Relaxed point defects in InAsTe3 (R3m)

Each is one defect in a periodic cell, named by the atoms that it adds and removes. Nearby atoms may have rearranged, and its site needn't be the most stable one. Unless it was free, the lattice is the bulk crystal's, which may come from another functional.

One Te vacancy (As10In10Te29, charge +2), loosely relaxed in r2SCAN+rVV10:
49
Lattice="-10.4191 3.6093 0 -4.1676 -4.8124 -9.88 -6.2514 -6.0155 9.88" pbc="T T T"
In -12.291 -2.493 -7.96
Te -6.087 -3.695 -6.428
Te -12.487 -0.083 -6.374
Te -14.551 -3.665 -6.295
Te -10.276 -3.732 -6.317
As -14.54 -1.154 -4.558
As -16.727 -4.838 -4.486
As -12.49 -4.811 -4.507
As -10.385 -1.238 -4.493
As -6.245 -1.116 -4.494
As -8.327 -4.934 -4.34
Te -10.379 1.137 -3.065
Te -10.4 -6.121 -2.966
Te -6.201 -6.081 -2.997
Te -14.534 -6.038 -2.984
Te -8.282 -2.455 -3.024
Te -4.111 -2.45 -3.046
Te -12.419 -2.443 -3.044
Te -12.462 -7.273 0.024
Te -16.809 -7.161 0.04
Te -14.586 -3.502 0.031
Te -10.461 -3.546 0.038
Te -6.321 -3.539 0.002
Te -8.468 0.202 0.049
Te -8.431 -7.292 0.061
Te -4.158 0.016 0.071
Te -12.469 0.195 0.091
In -14.663 -8.339 1.49
In -12.542 -4.794 1.548
In -8.387 -4.783 1.537
In -14.638 -1.072 1.53
In -6.389 -1.109 1.501
In -16.661 -4.741 1.561
In -10.463 -1.164 1.629
In -10.449 -8.198 1.841
In -2.328 -1.242 1.873
Te -14.495 -6.098 3.464
Te -6.195 -6.074 3.504
Te -8.263 -2.454 3.532
Te -10.341 -5.962 3.595
Te -4.149 -2.532 3.638
Te -12.41 -2.447 3.587
As -14.657 -3.605 5.32
As -8.358 -7.158 5.376
As -6.364 -3.683 5.421
As -10.491 -3.484 5.394
Te -12.488 -4.854 6.856
Te -14.622 -1.345 6.86
Te -8.249 -4.948 6.955

One As vacancy (As9In10Te30, charge -3), relaxed in r2SCAN+rVV10:
49
Lattice="-10.4191 3.6093 0 -4.1676 -4.8124 -9.88 -6.2514 -6.0155 9.88" pbc="T T T"
Te -4.153 -4.792 -9.795
In -12.469 -2.378 -8.243
In -8.207 -2.421 -8.144
Te -14.557 -3.702 -6.381
Te -10.414 -3.663 -6.346
Te -6.17 -3.659 -6.313
Te -12.436 -0.017 -6.338
As -8.309 -4.884 -4.452
As -16.725 -4.733 -4.463
As -12.453 -4.71 -4.502
As -10.474 -1.233 -4.5
As -6.178 -1.241 -4.447
Te -6.255 -6.06 -3.089
Te -12.494 -2.417 -3.142
Te -14.559 -6.001 -3.025
Te -10.387 -6.045 -3.005
Te -8.263 -2.48 -3.022
Te -4.151 -2.416 -3.025
Te -10.425 1.089 -3.017
Te -14.696 -3.566 0.038
Te -8.357 0.036 0.014
Te -16.592 -7.257 0.086
Te -8.375 -7.204 0.116
Te -12.492 -7.146 0.06
Te -6.294 -3.561 0.053
Te -10.469 -3.535 0.122
Te -12.618 0.029 0.061
Te -4.168 0.063 0.079
In -8.376 -4.772 1.633
In -12.621 -4.741 1.602
In -14.686 -1.192 1.647
In -2.092 -1.16 1.638
In -10.472 -1.064 1.592
In -6.285 -1.142 1.584
In -10.466 -8.387 1.666
In -16.733 -4.885 1.669
Te -14.523 -6.023 3.527
Te -8.253 -2.498 3.546
Te -10.364 -6.045 3.612
Te -6.157 -6.022 3.567
Te -12.462 -2.498 3.571
Te -4.127 -2.429 3.553
As -8.479 -7.225 5.45
As -14.576 -3.593 5.372
As -6.296 -3.62 5.365
As -10.448 -3.548 5.381
Te -12.472 -4.864 6.856
Te -8.286 -4.821 6.89
Te -14.545 -1.279 6.883

One In vacancy (As10In9Te30, charge -3), relaxed in r2SCAN+rVV10:
49
Lattice="-10.4191 3.6093 0 -4.1676 -4.8124 -9.88 -6.2514 -6.0155 9.88" pbc="T T T"
Te -4.156 -4.771 -9.785
In -8.377 -2.359 -8.187
In -12.529 -2.344 -8.159
Te -14.517 -3.704 -6.279
Te -10.345 -3.734 -6.321
Te -6.202 -3.738 -6.314
Te -12.465 -0.067 -6.27
As -8.325 -5.08 -4.561
As -16.777 -4.783 -4.503
As -12.602 -4.842 -4.508
As -14.492 -1.118 -4.5
As -10.295 -1.219 -4.444
As -6.265 -1.236 -4.408
Te -14.57 -6.118 -2.982
Te -10.401 -6.137 -2.978
Te -6.246 -6.132 -2.991
Te -4.162 -2.467 -2.985
Te -12.421 -2.448 -3.002
Te -10.363 1.134 -3.005
Te -8.252 -2.413 -2.937
Te -14.624 -3.451 -0.096
Te -10.433 -3.491 -0.008
Te -4.22 0.088 0.048
Te -16.712 -7.167 0.138
Te -8.377 -7.211 0.079
Te -8.385 0.13 0.058
Te -12.498 -7.183 0.165
Te -12.81 -0.01 0.195
Te -6.129 -3.662 0.313
In -12.625 -4.622 1.43
In -8.398 -4.729 1.541
In -16.565 -4.647 1.512
In -6.358 -1.176 1.53
In -2.151 -1.176 1.514
In -10.582 -1.029 1.475
In -10.409 -8.407 1.718
Te -10.276 -6.039 3.527
Te -12.452 -2.481 3.52
Te -6.161 -6.079 3.584
Te -14.542 -6.046 3.55
Te -4.108 -2.453 3.635
Te -8.302 -2.429 3.6
As -8.203 -7.067 5.256
As -10.574 -3.519 5.268
As -14.665 -3.613 5.36
As -6.346 -3.571 5.374
Te -12.443 -4.877 6.857
Te -8.258 -4.883 6.867
Te -14.548 -1.305 6.872

One In vacancy (As10In9Te30, charge -2, atomic moments summing to 0.6 μB), loosely relaxed in r2SCAN+rVV10:
49
Lattice="-10.4191 3.6093 0 -4.1676 -4.8124 -9.88 -6.2514 -6.0155 9.88" pbc="T T T"
Te -4.204 -4.807 -9.769
In -12.527 -2.341 -8.171
In -8.382 -2.328 -8.195
Te -14.528 -3.704 -6.289
Te -10.344 -3.727 -6.327
Te -6.186 -3.72 -6.307
Te -12.449 -0.072 -6.276
As -8.329 -5.047 -4.557
As -16.754 -4.786 -4.499
As -12.587 -4.83 -4.5
As -10.325 -1.219 -4.459
As -14.522 -1.114 -4.513
As -6.276 -1.235 -4.438
Te -14.567 -6.118 -2.987
Te -10.392 -6.134 -2.996
Te -6.239 -6.121 -3.005
Te -12.4 -2.459 -3.011
Te -4.155 -2.46 -3.019
Te -8.235 -2.448 -2.954
Te -10.395 1.107 -3.005
Te -14.587 -3.46 -0.104
Te -10.331 -3.5 0.046
Te -12.5 -7.166 0.142
Te -8.362 -7.172 0.081
Te -16.705 -7.142 0.125
Te -8.459 0.116 0.081
Te -4.243 0.119 0.066
Te -6.05 -3.63 0.249
Te -12.89 0.006 0.151
In -12.583 -4.623 1.431
In -16.555 -4.638 1.504
In -10.665 -1.055 1.533
In -6.382 -1.148 1.54
In -8.306 -4.751 1.636
In -2.212 -1.168 1.563
In -10.413 -8.402 1.691
Te -10.288 -6.055 3.532
Te -14.519 -6.047 3.545
Te -12.47 -2.503 3.538
Te -6.162 -6.088 3.582
Te -8.285 -2.446 3.592
Te -4.113 -2.449 3.64
As -8.238 -7.084 5.247
As -10.537 -3.538 5.28
As -14.658 -3.632 5.392
As -6.333 -3.591 5.383
Te -12.456 -4.879 6.848
Te -8.268 -4.889 6.856
Te -14.549 -1.307 6.87

One interstitial Te atom (As10In10Te31, charge -2), relaxed in r2SCAN+rVV10:
51
Lattice="-10.4191 3.6093 0 -4.1676 -4.8124 -9.88 -6.2514 -6.0155 9.88" pbc="T T T"
Te -4.297 -4.714 -9.733
In -12.54 -2.343 -8.262
Te -14.447 -3.805 -6.291
Te -12.368 -0.054 -6.245
Te -6.136 -3.575 -6.116
Te -10.359 -3.532 -6.102
As -14.451 -1.382 -4.642
As -6.167 -1.395 -4.527
As -12.349 -4.867 -4.428
As -16.753 -4.781 -4.411
As -8.315 -4.806 -4.356
As -10.343 -1.329 -4.388
Te -3.931 -2.818 -3.043
Te -10.366 -6.1 -2.909
Te -6.183 -6.095 -2.941
Te -14.539 -6.039 -2.933
Te -12.485 -2.552 -2.944
Te -10.357 1.304 -2.898
Te -8.278 -2.478 -2.841
Te -4.363 -0.275 -1.507
Te -8.426 -7.159 -0.075
Te -16.767 -7.101 -0.041
Te -10.406 -3.564 0.017
Te -6.152 -3.541 0.001
Te -12.54 0.027 0.021
Te -8.274 0.11 -0.015
Te -12.484 -7.122 0.135
Te -14.539 -3.572 0.168
Te -4.141 0.19 1.113
In -8.287 -4.784 1.547
In -10.405 -1.169 1.544
In -16.789 -4.676 1.552
In -10.406 -8.341 1.718
In -14.71 -7.827 1.697
In -12.396 -4.742 1.734
In -6.537 -1.316 1.715
In -14.594 -1.152 1.696
In -1.851 -1.459 1.842
Te -6.337 -5.949 3.538
Te -10.399 -6.096 3.645
Te -8.357 -2.484 3.603
Te -12.464 -2.428 3.584
Te -4.051 -2.447 3.675
Te -14.483 -6.013 3.839
As -8.237 -7.328 5.402
As -6.304 -3.655 5.362
As -10.573 -3.488 5.494
As -14.704 -3.42 5.479
Te -8.288 -4.735 6.917
Te -12.686 -4.563 6.919
Te -14.661 -1.147 7.009

One interstitial As atom (As11In10Te30, charge +5), relaxed in r2SCAN+rVV10:
51
Lattice="-10.4191 3.6093 0 -4.1676 -4.8124 -9.88 -6.2514 -6.0155 9.88" pbc="T T T"
In -12.724 -2.354 -8.355
In -8.314 -2.357 -8.13
Te -14.596 -3.667 -6.468
Te -12.41 -0.062 -6.424
Te -6.329 -3.779 -6.34
Te -10.362 -3.667 -6.181
As -4.17 -2.612 -5.351
As -16.664 -4.795 -4.568
As -12.493 -4.98 -4.527
As -8.465 -4.759 -4.476
As -6.676 -1.011 -4.385
As -10.479 -1.235 -4.293
As -14.306 -1.483 -3.911
Te -14.653 -6.167 -3.099
Te -10.501 -6.12 -3.004
Te -6.097 -6.193 -2.933
Te -8.421 -2.424 -2.861
Te -10.252 1.248 -2.877
Te -12.28 -2.732 -2.694
Te -3.691 -2.86 -2.457
Te -8.319 -6.963 -0.363
Te -12.456 0.019 -0.18
Te -12.865 -7.055 -0.119
Te -10.51 -10.709 -0.048
Te -6.36 -3.467 0.032
Te -8.372 0.056 0.003
Te -14.641 -3.477 0.113
Te -4.265 0.142 0.08
Te -10.553 -3.595 0.207
Te -16.725 -7.164 0.303
In -10.528 -8.083 0.894
In -16.92 -4.583 1.378
In -2.146 -1.182 1.447
In -14.585 -0.968 1.442
In -8.27 -4.807 1.576
In -6.291 -1.093 1.631
In -12.703 -4.808 1.672
In -10.209 -1.228 1.77
Te -10.397 -6.223 3.234
Te -6.198 -6.127 3.526
Te -12.516 -2.457 3.536
Te -4.084 -2.435 3.466
Te -8.241 -2.453 3.58
Te -14.629 -6.081 3.719
As -10.528 -3.537 5.244
As -6.177 -3.617 5.424
As -7.837 -7.088 5.451
As -14.46 -3.508 5.457
Te -8.196 -4.844 6.822
Te -12.495 -4.755 6.916
Te -14.45 -1.202 6.908

One interstitial As atom (As11In10Te30, charge +3), loosely relaxed in r2SCAN+rVV10:
51
Lattice="-10.4191 3.6093 0 -4.1676 -4.8124 -9.88 -6.2514 -6.0155 9.88" pbc="T T T"
Te -4.202 -4.792 -9.724
In -12.455 -2.437 -8.176
In -8.283 -2.356 -8.172
Te -12.444 -0.08 -6.385
Te -10.323 -3.717 -6.329
Te -6.207 -3.612 -6.258
Te -14.502 -3.648 -6.193
As -12.449 -4.966 -4.465
As -8.273 -4.745 -4.48
As -14.447 -1.322 -4.466
As -10.487 -1.124 -4.506
As -6.48 -1.016 -4.546
As -16.63 -4.775 -4.431
Te -4.077 -2.36 -3.126
Te -10.315 1.199 -3.093
Te -14.59 -6.105 -2.989
Te -10.356 -6.077 -2.978
Te -6.162 -6.045 -2.988
Te -12.402 -2.429 -3.006
Te -8.306 -2.386 -3.028
As -2.239 -1.086 -1.353
Te -8.424 -7.237 -0.083
Te -12.578 -7.214 -0.004
Te -14.638 -3.522 -0.027
Te -10.475 -3.523 0.015
Te -6.344 -3.5 0.039
Te -16.665 -7.232 0.121
Te -8.304 0.029 0.133
Te -4.192 -0.047 0.152
Te -12.476 0.077 0.245
In -12.599 -4.752 1.479
In -8.425 -4.844 1.461
In -16.763 -4.723 1.457
In -14.74 -1.122 1.533
In -10.497 -8.305 1.571
In -10.286 -1.241 1.732
In -6.364 -1.275 1.833
In -2.021 -1.165 1.974
Te -6.18 -6.068 3.44
Te -10.341 -6.045 3.443
Te -14.516 -5.992 3.529
Te -12.425 -2.392 3.525
Te -8.314 -2.485 3.667
Te -4.173 -2.511 3.652
As -8.42 -7.202 5.109
As -14.625 -3.54 5.286
As -10.661 -3.521 5.329
As -6.074 -3.598 5.461
Te -8.42 -4.983 6.738
Te -12.587 -4.785 6.863
Te -14.541 -1.301 6.905

One interstitial In atom (As10In11Te30, charge +3), loosely relaxed in r2SCAN+rVV10:
51
Lattice="-10.4191 3.6093 0 -4.1676 -4.8124 -9.88 -6.2514 -6.0155 9.88" pbc="T T T"
Te -4.177 -4.778 -9.679
In -12.425 -2.428 -8.228
In -8.347 -2.312 -8.131
Te -12.467 -0.11 -6.393
Te -10.312 -3.692 -6.299
Te -14.453 -3.677 -6.219
Te -6.176 -3.608 -6.161
As -10.51 -1.331 -4.579
As -12.466 -4.912 -4.451
As -16.65 -4.783 -4.522
As -14.498 -1.295 -4.494
As -6.471 -0.977 -4.515
As -8.294 -4.775 -4.442
Te -4.098 -2.406 -3.163
Te -10.343 1.105 -3.167
Te -14.562 -6.091 -3.006
Te -10.372 -6.108 -2.952
Te -6.18 -6.092 -3.013
Te -12.416 -2.499 -2.996
Te -8.355 -2.382 -3.017
In -2.014 -1.306 -1.435
Te -6.342 -3.576 -0.079
Te -12.596 -7.243 0.046
Te -8.469 -7.195 0.015
Te -14.659 -3.514 -0.012
Te -10.495 -3.536 0.049
Te -8.368 0.075 0.026
Te -16.645 -7.187 0.104
Te -4.144 0.006 0.237
Te -12.487 0.075 0.366
In -12.637 -4.756 1.483
In -8.426 -4.776 1.523
In -16.787 -4.71 1.484
In -6.356 -1.25 1.549
In -14.804 -1.123 1.559
In -10.532 -8.296 1.659
In -10.262 -1.234 1.717
In -2.034 -1.102 2.004
Te -6.171 -6.08 3.473
Te -10.405 -6.016 3.503
Te -8.189 -2.471 3.545
Te -12.455 -2.427 3.55
Te -14.521 -5.994 3.57
Te -4.17 -2.469 3.662
As -8.464 -7.175 5.082
As -14.6 -3.462 5.336
As -10.618 -3.511 5.33
As -6.097 -3.57 5.452
Te -8.35 -4.96 6.711
Te -12.514 -4.733 6.895
Te -14.511 -1.241 6.912

One interstitial In atom (As10In11Te30, charge +1), loosely relaxed in r2SCAN+rVV10:
51
Lattice="-10.4191 3.6093 0 -4.1676 -4.8124 -9.88 -6.2514 -6.0155 9.88" pbc="T T T"
Te -4.132 -4.74 -9.689
In -12.441 -2.407 -8.153
Te -10.373 -3.736 -6.266
Te -12.469 -0.091 -6.342
Te -14.522 -3.69 -6.204
Te -6.216 -3.63 -6.21
As -10.47 -1.247 -4.569
As -16.648 -4.782 -4.458
As -12.451 -4.848 -4.451
As -14.557 -1.275 -4.526
As -6.434 -1.089 -4.546
As -8.295 -4.84 -4.45
Te -10.31 1.12 -3.18
Te -4.149 -2.445 -3.118
Te -14.629 -6.103 -2.995
Te -10.395 -6.14 -2.96
Te -6.188 -6.076 -2.953
Te -12.439 -2.472 -3.003
Te -8.308 -2.43 -3.012
In -1.999 -1.293 -1.418
Te -12.533 -7.159 0.022
Te -8.401 -7.152 0.026
Te -14.649 -3.55 0.007
Te -10.428 -3.504 -0.002
Te -6.262 -3.489 0.003
Te -16.687 -7.183 0.103
Te -8.331 0.106 0.087
Te -12.5 -0.027 0.229
Te -4.162 0.073 0.197
In -16.758 -4.735 1.521
In -12.553 -4.698 1.487
In -8.379 -4.724 1.519
In -10.498 -8.301 1.642
In -14.747 -1.152 1.61
In -14.561 -8.311 1.656
In -10.288 -1.189 1.683
In -6.302 -1.176 1.66
In -2.051 -1.166 1.918
Te -6.212 -6.085 3.488
Te -10.415 -6.022 3.49
Te -8.264 -2.486 3.541
Te -12.451 -2.405 3.541
Te -14.563 -6.073 3.552
Te -4.177 -2.465 3.669
As -8.502 -7.161 5.119
As -14.55 -3.522 5.277
As -10.586 -3.521 5.309
As -6.168 -3.623 5.41
Te -8.417 -4.911 6.762
Te -12.528 -4.788 6.846
Te -14.598 -1.309 6.893

One interstitial In atom (As10In11Te30, charge +2, atomic moments summing to 0.6 μB), loosely relaxed in r2SCAN+rVV10:
51
Lattice="-10.4191 3.6093 0 -4.1676 -4.8124 -9.88 -6.2514 -6.0155 9.88" pbc="T T T"
Te -4.15 -4.772 -9.68
In -12.424 -2.422 -8.181
Te -12.468 -0.103 -6.363
Te -10.348 -3.715 -6.279
Te -14.496 -3.681 -6.206
Te -6.195 -3.621 -6.189
As -10.486 -1.281 -4.574
As -12.444 -4.88 -4.465
As -16.642 -4.789 -4.484
As -8.289 -4.805 -4.451
As -14.523 -1.287 -4.514
As -6.455 -1.035 -4.528
Te -10.322 1.11 -3.168
Te -4.131 -2.421 -3.138
Te -14.594 -6.096 -3.004
Te -10.382 -6.117 -2.957
Te -6.188 -6.087 -2.99
Te -12.428 -2.482 -3.008
Te -8.327 -2.407 -3.015
In -2.014 -1.291 -1.427
Te -12.56 -7.19 0.022
Te -8.425 -7.177 0.012
Te -14.655 -3.529 0.003
Te -10.454 -3.521 0.025
Te -6.296 -3.525 -0.024
Te -16.668 -7.185 0.105
Te -8.343 0.084 0.066
Te -4.16 0.038 0.225
Te -12.495 0.022 0.294
In -8.397 -4.758 1.52
In -16.767 -4.725 1.514
In -12.592 -4.724 1.481
In -10.508 -8.299 1.634
In -6.328 -1.212 1.631
In -14.773 -1.138 1.597
In -14.572 -8.317 1.688
In -10.278 -1.209 1.7
In -2.044 -1.136 1.959
Te -6.198 -6.079 3.485
Te -10.409 -6.021 3.489
Te -12.457 -2.418 3.538
Te -14.543 -6.039 3.552
Te -8.235 -2.478 3.554
Te -4.177 -2.466 3.663
As -8.494 -7.169 5.102
As -14.58 -3.493 5.31
As -10.608 -3.51 5.313
As -6.14 -3.594 5.432
Te -8.394 -4.931 6.727
Te -12.523 -4.762 6.868
Te -14.565 -1.28 6.904

Te in place of one As atom (As9In10Te31, charge +1), relaxed in r2SCAN+rVV10:
50
Lattice="-10.4191 3.6093 0 -4.1676 -4.8124 -9.88 -6.2514 -6.0155 9.88" pbc="T T T"
Te -4.219 -4.749 -9.77
In -12.566 -2.336 -8.237
Te -14.516 -3.693 -6.296
Te -10.338 -3.678 -6.29
Te -6.237 -3.637 -6.308
Te -12.383 -0.054 -6.302
As -12.501 -4.857 -4.504
As -16.721 -4.845 -4.501
As -8.39 -4.805 -4.484
Te -14.587 -1.203 -4.455
As -10.388 -1.195 -4.49
As -6.278 -1.159 -4.495
Te -14.545 -6.107 -3.016
Te -10.4 -6.124 -3.019
Te -8.276 -2.47 -3.004
Te -10.354 1.153 -3.019
Te -6.337 -6.202 -2.906
Te -12.339 -2.559 -2.937
Te -4.102 -2.294 -2.924
Te -16.737 -7.154 0.074
Te -12.553 -7.174 0.067
Te -8.393 -7.166 0.059
Te -10.428 -3.597 0.067
Te -6.292 -3.556 0.065
Te -14.589 -3.54 0.064
Te -12.529 0.069 0.056
Te -8.373 0.073 0.092
Te -4.205 0.059 0.088
In -10.478 -8.35 1.619
In -14.669 -8.344 1.588
In -12.533 -4.77 1.612
In -8.36 -4.775 1.617
In -16.695 -4.717 1.553
In -10.473 -1.181 1.563
In -14.622 -1.12 1.594
In -6.304 -1.145 1.609
In -2.135 -1.148 1.632
Te -6.188 -6.092 3.542
Te -14.518 -6.095 3.567
Te -10.344 -6.079 3.551
Te -12.421 -2.462 3.553
Te -8.271 -2.455 3.563
Te -4.087 -2.471 3.56
As -6.28 -3.605 5.345
As -8.322 -7.158 5.376
As -14.617 -3.612 5.354
As -10.445 -3.582 5.358
Te -14.566 -1.301 6.846
Te -8.269 -4.858 6.853
Te -12.467 -4.849 6.854

Te in place of one In atom (As10In9Te31, charge +1), relaxed in r2SCAN+rVV10:
50
Lattice="-10.4191 3.6093 0 -4.1676 -4.8124 -9.88 -6.2514 -6.0155 9.88" pbc="T T T"
Te -4.227 -4.773 -9.802
In -12.549 -2.349 -8.268
In -8.4 -2.339 -8.255
Te -14.533 -3.657 -6.318
Te -10.35 -3.651 -6.291
Te -6.178 -3.651 -6.286
Te -12.423 -0.069 -6.291
As -16.702 -4.801 -4.51
As -12.508 -4.782 -4.492
As -8.362 -4.785 -4.493
As -14.64 -1.166 -4.484
As -10.469 -1.18 -4.511
As -6.284 -1.185 -4.501
Te -14.552 -6.072 -3.025
Te -10.386 -6.088 -3.016
Te -6.213 -6.085 -3.013
Te -12.442 -2.483 -3.025
Te -8.261 -2.481 -2.973
Te -4.137 -2.44 -2.998
Te -10.387 1.142 -3.013
Te -14.616 -3.626 -0.023
Te -6.255 -3.583 -0.048
Te -12.505 0.04 -0.02
Te -12.571 -7.157 0.06
Te -8.397 -7.166 0.077
Te -16.714 -7.149 0.077
Te -10.427 -3.542 0.097
Te -8.383 0.045 0.082
Te -4.222 0.044 0.098
In -10.509 -8.356 1.605
In -16.741 -4.751 1.621
In -12.527 -4.763 1.635
In -8.377 -4.771 1.636
Te -14.602 -1.192 1.565
In -6.311 -1.156 1.634
In -2.138 -1.153 1.638
In -10.463 -1.146 1.664
Te -8.241 -2.49 3.54
Te -14.505 -6.069 3.573
Te -10.365 -6.088 3.579
Te -6.244 -6.091 3.568
Te -12.432 -2.476 3.578
Te -4.111 -2.403 3.584
As -8.386 -7.242 5.374
As -14.595 -3.583 5.383
As -10.433 -3.625 5.409
As -6.272 -3.608 5.374
Te -12.477 -4.86 6.873
Te -8.319 -4.881 6.862
Te -14.547 -1.257 6.865

In in place of one Te atom (As10In11Te29, charge +1), loosely relaxed in r2SCAN+rVV10:
50
Lattice="-10.4191 3.6093 0 -4.1676 -4.8124 -9.88 -6.2514 -6.0155 9.88" pbc="T T T"
In -12.368 -2.249 -8.432
Te -10.382 -3.689 -6.358
Te -6.167 -3.685 -6.399
Te -12.46 -0.124 -6.43
Te -14.584 -3.722 -6.284
As -8.357 -4.781 -4.568
As -16.422 -4.629 -4.565
As -10.476 -1.268 -4.553
As -6.243 -1.238 -4.552
As -12.406 -4.787 -4.543
As -14.595 -1.112 -4.535
Te -8.362 -2.504 -3.082
Te -14.49 -6.006 -3.022
Te -10.379 -6.027 -3.008
Te -6.163 -6.002 -3.041
Te -12.444 -2.462 -3.026
Te -4.162 -2.466 -3.032
Te -10.4 1.001 -3.004
Te -16.679 -7.052 -0.185
Te -10.395 -10.805 -0.008
Te -8.332 -7.157 0.027
Te -12.442 -7.113 -0.026
Te -6.353 -3.52 0.047
Te -12.535 0.055 0.046
Te -4.216 0.062 0.032
Te -14.571 -3.5 0.112
Te -10.416 -3.605 0.186
Te -8.415 0.035 0.193
In -14.56 -8.287 1.428
In -14.686 -1.058 1.541
In -10.426 -8.354 1.559
In -16.68 -4.722 1.596
In -6.258 -1.162 1.649
In -2.177 -1.174 1.615
In -12.547 -4.762 1.689
In -8.298 -4.811 1.716
In -10.561 -1.207 1.679
Te -14.558 -6.176 3.441
Te -4.081 -2.516 3.526
Te -10.366 -6.096 3.611
Te -6.196 -6.12 3.579
Te -12.47 -2.481 3.686
Te -8.284 -2.485 3.661
As -8.293 -7.136 5.374
As -10.525 -3.53 5.363
As -6.394 -3.541 5.517
As -14.616 -3.714 5.611
Te -12.532 -4.954 6.869
Te -8.296 -4.878 6.922
In -14.932 -1.412 7.414

In in place of one Te atom (As10In11Te29, charge +3), loosely relaxed in r2SCAN+rVV10:
50
Lattice="-10.4191 3.6093 0 -4.1676 -4.8124 -9.88 -6.2514 -6.0155 9.88" pbc="T T T"
In -12.272 -2.437 -7.999
Te -6.108 -3.678 -6.364
Te -12.496 -0.097 -6.356
Te -14.58 -3.672 -6.268
Te -10.295 -3.668 -6.27
As -12.486 -4.834 -4.49
As -16.6 -4.726 -4.534
As -10.402 -1.37 -4.494
As -14.535 -1.124 -4.526
As -6.255 -1.095 -4.48
As -8.32 -4.917 -4.327
Te -10.404 -6.123 -2.961
Te -6.192 -6.068 -2.978
Te -14.543 -6.009 -2.977
Te -12.417 -2.467 -3.015
Te -8.298 -2.458 -3.001
Te -4.096 -2.434 -3.02
Te -10.355 1.151 -3.025
Te -16.76 -7.121 0.045
Te -6.364 -3.563 -0.036
Te -12.474 -7.311 0.063
Te -8.456 -7.291 0.068
Te -10.483 -3.572 0.057
Te -14.554 -3.498 0.055
Te -4.213 0.012 0.103
Te -12.441 0.212 0.105
Te -8.44 0.199 0.09
In -14.668 -8.351 1.545
In -6.395 -1.185 1.547
In -14.671 -1.032 1.477
In -12.539 -4.816 1.599
In -8.407 -4.792 1.568
In -16.666 -4.696 1.555
In -10.456 -1.184 1.649
In -10.446 -8.232 1.878
In -2.292 -1.196 1.867
Te -14.485 -6.07 3.498
Te -6.192 -6.072 3.499
Te -8.258 -2.441 3.524
Te -10.327 -5.977 3.634
Te -4.143 -2.531 3.623
Te -12.438 -2.426 3.596
As -14.69 -3.611 5.342
As -8.333 -7.173 5.411
As -6.315 -3.675 5.443
As -10.637 -3.419 5.359
Te -12.509 -4.813 6.874
Te -14.633 -1.323 6.862
Te -8.272 -4.941 6.964
In -6.259 -5.979 9.161

In in place of one Te atom (As10In11Te29, charge +5), relaxed in r2SCAN+rVV10:
50
Lattice="-10.4191 3.6093 0 -4.1676 -4.8124 -9.88 -6.2514 -6.0155 9.88" pbc="T T T"
In -12.936 -2.53 -8.713
In -8.296 -2.423 -7.969
Te -14.394 -3.582 -6.516
In -11.766 -0.315 -6.35
Te -6.204 -3.73 -6.211
Te -10.393 -3.624 -6.16
As -8.312 -4.817 -4.599
As -12.466 -4.846 -4.478
As -6.275 -1.185 -4.512
As -16.675 -4.855 -4.329
As -14.53 -1.221 -4.313
As -10.237 -1.308 -4.089
Te -10.515 -6.167 -3.046
Te -14.579 -6.118 -2.951
Te -6.134 -6.009 -2.941
Te -8.205 -2.595 -2.874
Te -12.364 -2.541 -2.862
Te -4.127 -2.479 -2.888
Te -10.09 0.997 -2.594
Te -8.439 -0.004 -0.439
Te -8.499 -6.96 -0.319
Te -14.444 -3.449 -0.247
Te -10.691 -10.591 -0.082
Te -6.363 -3.373 -0.005
Te -12.772 -7.107 0.12
Te -12.583 0.112 0.08
Te -10.485 -3.611 0.197
Te -4.423 0.147 0.167
Te -16.825 -7.173 0.514
In -16.731 -4.41 0.962
In -10.483 -8.172 1.308
In -14.724 -1.126 1.501
In -8.277 -4.763 1.609
In -12.713 -4.677 1.641
In -10.487 -1.124 1.566
In -2.24 -1.097 1.615
In -6.137 -1.248 1.932
Te -16.601 -2.692 3.254
Te -8.328 -2.418 3.526
Te -10.261 -6.345 3.558
Te -4.115 -2.509 3.615
Te -12.514 -2.442 3.603
Te -14.447 -6.013 3.701
As -8.547 -7.233 5.442
As -6.306 -3.57 5.362
As -10.494 -3.494 5.371
As -14.391 -3.643 5.496
Te -8.387 -4.975 6.83
Te -12.376 -4.805 6.895
Te -14.494 -1.191 6.952

In in place of one Te atom (As10In11Te29, charge -1), loosely relaxed in r2SCAN+rVV10:
50
Lattice="-10.4191 3.6093 0 -4.1676 -4.8124 -9.88 -6.2514 -6.0155 9.88" pbc="T T T"
In -12.6 -2.414 -8.391
Te -14.446 -3.556 -6.411
Te -10.36 -3.657 -6.347
Te -6.172 -3.655 -6.325
Te -12.429 0.004 -6.315
As -8.363 -4.774 -4.581
As -12.473 -4.753 -4.546
As -14.608 -1.153 -4.529
As -10.456 -1.204 -4.53
As -6.266 -1.235 -4.533
As -16.672 -4.791 -4.336
Te -14.551 -6.016 -3.018
Te -10.411 -5.996 -2.98
Te -6.193 -6.04 -3.026
Te -8.324 -2.516 -3.047
Te -4.15 -2.454 -3.008
Te -12.44 -2.448 -3.019
Te -10.368 1.091 -2.991
Te -10.463 -10.763 -0.018
Te -8.383 -7.155 0.021
Te -16.806 -7.09 -0.029
Te -12.502 -7.098 0.035
Te -8.333 -0.037 0.023
Te -10.444 -3.605 0.144
Te -6.299 -3.55 0.098
Te -14.616 -3.536 0.091
Te -12.493 0.023 0.062
Te -4.196 0.056 0.082
In -14.64 -8.286 1.476
In -10.462 -8.365 1.576
In -16.738 -4.695 1.628
In -2.126 -1.196 1.635
In -14.618 -1.107 1.616
In -8.331 -4.781 1.702
In -12.571 -4.718 1.689
In -10.418 -1.185 1.667
In -6.261 -1.166 1.675
Te -14.533 -6.152 3.481
Te -10.356 -6.091 3.606
Te -6.208 -6.078 3.588
Te -4.073 -2.471 3.551
Te -12.462 -2.417 3.619
Te -8.339 -2.408 3.592
As -8.34 -7.222 5.335
As -10.479 -3.537 5.355
As -14.609 -3.652 5.56
As -6.372 -3.555 5.649
Te -12.489 -4.884 6.85
Te -8.344 -4.823 6.934
In -14.604 -1.22 7.024
